Relaxed structures from a DFT study of the step Ge-H* + Hf(NMe2)4 → Ge-Hf(NMe2)3* + HNMe2 on Ge(100)-(2×1), with one H on each dimer atom

They can include metastable forms, forms that only their symmetry keeps from distorting, and reference structures, such as a clean host or a free molecule. Many lattices were held, and may come from another functional. Learned potentials proposed many of the starting structures, and made any amorphous part.

A slab (6 C, 56 Ge, 41 H, 1 Hf and 3 N atoms), relaxed in r2SCAN+rVV10 with the first 32 atoms held:
107
Lattice="11.3135 0 0 0 11.3135 0 0 0 25" pbc="T T F"
H 3.677 0.848 4.757
H 9.331 0.846 4.75
H 4.808 1.98 4.757
H 10.467 1.982 4.75
H 0.846 3.674 4.75
H 6.505 3.677 4.757
H 1.982 4.811 4.75
H 7.637 4.808 4.757
H 3.674 6.503 4.75
H 9.334 6.505 4.757
H 4.811 7.639 4.75
H 10.465 7.637 4.757
H 0.848 9.334 4.757
H 6.503 9.331 4.75
H 1.98 10.465 4.757
H 7.639 10.467 4.75
Ge 2.828 0 5.687
Ge 8.485 0 5.687
Ge 0 2.828 5.687
Ge 5.657 2.828 5.687
Ge 2.828 5.657 5.687
Ge 8.485 5.657 5.687
Ge 0 8.485 5.687
Ge 5.657 8.485 5.687
Ge 1.414 1.414 7.102
Ge 7.071 1.414 7.102
Ge 4.243 4.243 7.102
Ge 9.899 4.243 7.102
Ge 1.414 7.071 7.102
Ge 7.071 7.071 7.102
Ge 4.243 9.899 7.102
Ge 9.899 9.899 7.102
Ge 11.292 0.023 8.514
Ge 8.507 2.804 8.516
Ge 2.806 2.851 8.512
Ge 0.021 5.638 8.51
Ge 5.635 5.68 8.515
Ge 2.851 8.463 8.517
Ge 8.46 8.508 8.514
Ge 5.682 11.288 8.51
Ge 4.247 1.413 9.836
Ge 7.075 4.246 9.847
Ge 9.897 7.071 9.841
Ge 1.41 9.899 9.849
Ge 9.896 1.408 10.019
Ge 1.415 4.248 10.007
Ge 4.248 7.076 10.019
Ge 7.067 9.897 10.017
Ge 5.656 2.829 11.204
Ge 8.492 5.658 11.216
Ge 11.296 8.491 11.214
Ge 2.838 11.311 11.206
Ge 11.312 2.837 11.466
Ge 2.825 5.664 11.472
Ge 5.671 8.476 11.495
Ge 8.486 11.297 11.487
Ge 1.497 1.343 12.744
Ge 6.991 1.494 12.764
Ge 4.325 4.169 12.762
Ge 9.833 4.334 12.777
Ge 7.212 7.018 12.792
Ge 1.317 7.154 12.759
Ge 9.939 9.773 12.803
Ge 4.165 9.98 12.783
Ge 5.116 0.555 14.028
Ge 3.345 2.314 14.023
Ge 7.963 3.356 14.018
Ge 6.206 5.133 14.001
Ge 10.76 6.225 14.034
Ge 2.266 9.029 14.012
Ge 0.512 10.8 13.989
Ge 8.973 7.998 14.231
H 11.237 5.793 15.442
H 4.932 7.825 15.449
H 0.21 11.212 15.45
H 5.491 0.21 15.492
H 2.965 2.686 15.473
H 8.324 2.976 15.475
H 5.84 5.46 15.469
H 2.577 8.658 15.484
H 6.099 9.143 15.582
C 5.463 8.46 16.174
H 4.719 9.084 16.691
H 8.248 5.523 16.888
Hf 8.18 8.209 16.88
H 9.86 0.175 16.996
N 6.264 7.676 17.093
H 10.411 9.831 17.231
H 7.433 0.694 17.32
H 9.913 5.06 17.25
H 4.877 6.1 17.317
N 8.335 10.109 17.502
C 9.702 10.586 17.603
C 9.04 5.593 17.652
H 6.356 10.701 17.849
C 5.486 6.789 17.922
C 7.371 11.096 17.932
N 9.349 6.983 17.957
H 8.681 5.051 18.54
H 6.142 6.193 18.561
H 0.028 6.669 18.573
H 4.797 7.354 18.568
H 9.978 10.819 18.643
C 10.404 7.119 18.932
H 7.54 0.074 18.98
H 10.592 8.173 19.148
H 10.142 6.621 19.878

A slab (6 C, 56 Ge, 41 H, 1 Hf and 3 N atoms), relaxed in rev-vdW-DF2 with the first 32 atoms held:
107
Lattice="11.3135 0 0 0 11.3135 0 0 0 25" pbc="T T F"
H 3.677 0.848 4.757
H 9.331 0.846 4.75
H 4.808 1.98 4.757
H 10.467 1.982 4.75
H 0.846 3.674 4.75
H 6.505 3.677 4.757
H 1.982 4.811 4.75
H 7.637 4.808 4.757
H 3.674 6.503 4.75
H 9.334 6.505 4.757
H 4.811 7.639 4.75
H 10.465 7.637 4.757
H 0.848 9.334 4.757
H 6.503 9.331 4.75
H 1.98 10.465 4.757
H 7.639 10.467 4.75
Ge 2.828 0 5.687
Ge 8.485 0 5.687
Ge 0 2.828 5.687
Ge 5.657 2.828 5.687
Ge 2.828 5.657 5.687
Ge 8.485 5.657 5.687
Ge 0 8.485 5.687
Ge 5.657 8.485 5.687
Ge 1.414 1.414 7.102
Ge 7.071 1.414 7.102
Ge 4.243 4.243 7.102
Ge 9.899 4.243 7.102
Ge 1.414 7.071 7.102
Ge 7.071 7.071 7.102
Ge 4.243 9.899 7.102
Ge 9.899 9.899 7.102
Ge 11.291 0.023 8.555
Ge 2.807 2.849 8.552
Ge 8.505 2.805 8.558
Ge 0.019 5.64 8.55
Ge 5.635 5.681 8.556
Ge 2.847 8.466 8.56
Ge 8.46 8.507 8.556
Ge 5.681 11.289 8.551
Ge 4.246 1.411 9.919
Ge 7.074 4.251 9.932
Ge 9.897 7.071 9.928
Ge 1.406 9.9 9.937
Ge 9.894 1.406 10.094
Ge 1.413 4.248 10.075
Ge 4.247 7.077 10.093
Ge 7.062 9.895 10.09
Ge 5.651 2.833 11.326
Ge 8.492 5.66 11.347
Ge 11.289 8.495 11.345
Ge 2.843 11.307 11.333
Ge 11.309 2.842 11.569
Ge 2.819 5.666 11.577
Ge 5.672 8.472 11.608
Ge 8.483 11.292 11.594
Ge 1.492 1.353 12.889
Ge 6.996 1.493 12.909
Ge 4.313 4.177 12.913
Ge 9.84 4.33 12.938
Ge 1.312 7.144 12.915
Ge 4.171 9.969 12.943
Ge 7.216 7.033 12.959
Ge 9.917 9.77 12.97
Ge 5.117 0.558 14.214
Ge 3.329 2.329 14.208
Ge 7.971 3.343 14.205
Ge 6.199 5.138 14.19
Ge 10.757 6.224 14.229
Ge 2.263 9.022 14.207
Ge 0.493 10.818 14.173
Ge 8.958 8.01 14.454
H 11.261 5.768 15.638
H 0.181 11.258 15.647
H 5.514 0.209 15.695
H 2.931 2.717 15.666
H 8.344 2.94 15.669
H 5.808 5.469 15.675
H 2.583 8.634 15.697
H 4.909 7.841 15.771
H 6.085 9.173 15.875
C 5.465 8.48 16.487
H 4.728 9.103 17.035
Hf 8.219 8.225 17.134
H 8.268 5.507 17.157
H 9.939 0.218 17.3
N 6.299 7.691 17.379
H 9.95 5.037 17.499
H 10.496 9.859 17.51
H 7.505 0.732 17.602
H 4.94 6.079 17.624
N 8.406 10.131 17.763
C 9.079 5.585 17.911
C 9.775 10.61 17.891
H 6.409 10.723 18.098
C 5.548 6.786 18.224
N 9.403 6.981 18.191
C 7.432 11.115 18.201
H 8.732 5.053 18.821
H 0.1 6.658 18.779
H 6.229 6.199 18.861
H 4.853 7.343 18.885
H 10.038 10.826 18.947
C 10.478 7.127 19.149
H 7.59 0.077 19.264
H 10.683 8.191 19.345
H 10.227 6.645 20.116

A slab (6 C, 56 Ge, 41 H, 1 Hf and 3 N atoms), relaxed in PBEsol with the first 32 atoms held:
107
Lattice="11.3135 0 0 0 11.3135 0 0 0 25" pbc="T T F"
H 3.677 0.848 4.757
H 9.331 0.846 4.75
H 4.808 1.98 4.757
H 10.467 1.982 4.75
H 0.846 3.674 4.75
H 6.505 3.677 4.757
H 1.982 4.811 4.75
H 7.637 4.808 4.757
H 3.674 6.503 4.75
H 9.334 6.505 4.757
H 4.811 7.639 4.75
H 10.465 7.637 4.757
H 0.848 9.334 4.757
H 6.503 9.331 4.75
H 1.98 10.465 4.757
H 7.639 10.467 4.75
Ge 2.828 0 5.687
Ge 8.485 0 5.687
Ge 0 2.828 5.687
Ge 5.657 2.828 5.687
Ge 2.828 5.657 5.687
Ge 8.485 5.657 5.687
Ge 0 8.485 5.687
Ge 5.657 8.485 5.687
Ge 1.414 1.414 7.102
Ge 7.071 1.414 7.102
Ge 4.243 4.243 7.102
Ge 9.899 4.243 7.102
Ge 1.414 7.071 7.102
Ge 7.071 7.071 7.102
Ge 4.243 9.899 7.102
Ge 9.899 9.899 7.102
Ge 11.289 0.025 8.525
Ge 8.507 2.804 8.529
Ge 2.805 2.852 8.521
Ge 0.022 5.636 8.519
Ge 5.632 5.682 8.525
Ge 2.848 8.465 8.53
Ge 8.46 8.51 8.524
Ge 5.683 11.288 8.521
Ge 4.245 1.413 9.856
Ge 7.072 4.249 9.869
Ge 9.899 7.071 9.861
Ge 1.403 9.899 9.875
Ge 9.894 1.406 10.042
Ge 1.413 4.245 10.026
Ge 4.246 7.076 10.041
Ge 7.068 9.898 10.037
Ge 5.654 2.829 11.237
Ge 8.492 5.663 11.249
Ge 2.836 11.312 11.238
Ge 11.292 8.488 11.256
Ge 11.31 2.836 11.496
Ge 2.82 5.661 11.502
Ge 5.676 8.474 11.521
Ge 8.49 11.291 11.522
Ge 1.496 1.341 12.788
Ge 6.994 1.495 12.799
Ge 4.321 4.168 12.801
Ge 9.832 4.337 12.816
Ge 7.22 7.029 12.838
Ge 1.312 7.145 12.808
Ge 4.168 9.976 12.812
Ge 9.932 9.76 12.861
Ge 6.205 5.138 14.04
Ge 0.513 10.791 14.04
Ge 5.116 0.551 14.065
Ge 3.349 2.309 14.064
Ge 7.958 3.362 14.054
Ge 10.745 6.228 14.085
Ge 2.277 9.024 14.057
Ge 8.964 7.997 14.315
H 5.495 0.19 15.542
H 2.97 2.68 15.523
H 8.319 2.981 15.519
H 5.837 5.477 15.524
H 11.222 5.775 15.496
H 2.626 8.654 15.537
H 0.201 11.199 15.518
H 4.956 7.842 15.65
H 6.13 9.17 15.816
C 5.514 8.444 16.4
H 8.36 5.55 16.984
Hf 8.246 8.195 16.996
H 4.776 9.042 16.977
H 9.984 0.106 17.126
N 6.348 7.62 17.247
H 7.557 0.718 17.425
H 10.037 5.094 17.37
H 5.012 5.989 17.416
H 10.465 9.729 17.384
N 8.39 10.096 17.612
C 9.768 10.521 17.74
C 9.147 5.623 17.771
H 6.414 10.745 17.912
C 5.612 6.679 18.048
C 7.45 11.105 18.028
N 9.436 7.008 18.092
H 8.774 5.061 18.654
H 6.298 6.071 18.662
H 4.905 7.197 18.731
H 0.098 6.699 18.784
H 10.037 10.751 18.794
H 7.599 0.072 19.093
C 10.449 7.153 19.104
H 10.63 8.218 19.327
H 10.151 6.653 20.051
